Relaxed structures from a DFT study of gaseous AlH(OMe); name: hydrido(methoxo)aluminium

They can include metastable forms and fragments. An ion may have rearranged or come apart. Learned potentials proposed many of the starting structures.

The neutral form of AlH(OMe) (1 Al, 1 C, 4 H and 1 O atoms, doublet), relaxed in ωB97X-D3(BJ):
7
pbc="F F F"
Al -1.45 -0.829 0.889
H -2.918 -0.23 1.108
C 0.921 0.206 -0.413
O -0.407 0.199 0.043
H 1.463 1.047 0.034
H 0.939 0.327 -1.501
H 1.451 -0.72 -0.16

The cation of AlH(OMe) (1 Al, 1 C, 4 H and 1 O atoms, charge +1, singlet), relaxed in ωB97X-D3(BJ):
7
pbc="F F F"
Al -1.744 -0.178 0.688
H -3.171 -0.324 1.249
C 1.057 0.108 -0.417
O -0.269 -0.028 0.11
H 1.522 0.98 0.041
H 0.988 0.236 -1.496
H 1.618 -0.793 -0.176

The anion of AlH(OMe) (1 Al, 1 C, 4 H and 1 O atoms, charge -1, singlet), relaxed in ωB97X-D3(BJ):
7
pbc="F F F"
Al 0.552 -1.87 -0.8
H -0.538 -1.029 -1.845
C -0.021 0.61 0.526
O 0.623 -0.619 0.471
H -0.668 0.683 1.418
H -0.651 0.784 -0.361
H 0.703 1.441 0.591
